Relaxed crystal structures

CuHfF6 (C2/m), relaxed in r2SCAN+U:
{"group": "C2/m", "cell": {"a": 7.701, "b": 8.138, "c": 5.502, "beta": 133.75}, "sites": [["Cu", "2a", 0, 0, 0], ["Hf", "2b", 0, 0.5, 0], ["F", "4g", 0, 0.2558, 0], ["F", "4i", 0.1966, 0, 0.9083], ["F", "4i", 0.3008, 0, 0.5062]]}

PbCuF6 (P-1), relaxed in r2SCAN+U:
{"group": "P-1", "cell": {"a": 5.073, "b": 5.091, "c": 5.527, "alpha": 63.49, "beta": 89.64, "gamma": 62.33}, "sites": [["Pb", "1a", 0, 0, 0], ["Cu", "1f", 0.5, 0, 0.5], ["F", "2i", 0.0921, 0.513, 0.2428], ["F", "2i", 0.2624, 0.8503, 0.7387], ["F", "2i", 0.3994, 0.8654, 0.2561]]}

NaCu3F7 (C2/c), relaxed in r2SCAN+U:
{"group": "C2/c", "cell": {"a": 12.084, "b": 7.282, "c": 6.899, "beta": 120.87}, "sites": [["Na", "4a", 0, 0, 0], ["Cu", "4b", 0, 0.5, 0], ["Cu", "4c", 0.25, 0.25, 0], ["Cu", "4d", 0.25, 0.25, 0.5], ["F", "4e", 0, 0.3907, 0.25], ["F", "8f", 0.0952, 0.292, 0.0003], ["F", "8f", 0.156, 0.0332, 0.3956], ["F", "8f", 0.1699, 0.2997, 0.6788]]}

CuCdF4 (P21/c), relaxed in r2SCAN+U:
{"group": "P2_1/c", "cell": {"a": 6.477, "b": 5.098, "c": 5.921, "beta": 124.5}, "sites": [["Cu", "2a", 0, 0, 0], ["Cd", "2b", 0.5, 0, 0], ["F", "4e", 0.1432, 0.2863, 0.3581], ["F", "4e", 0.6766, 0.3222, 0.3003]]}
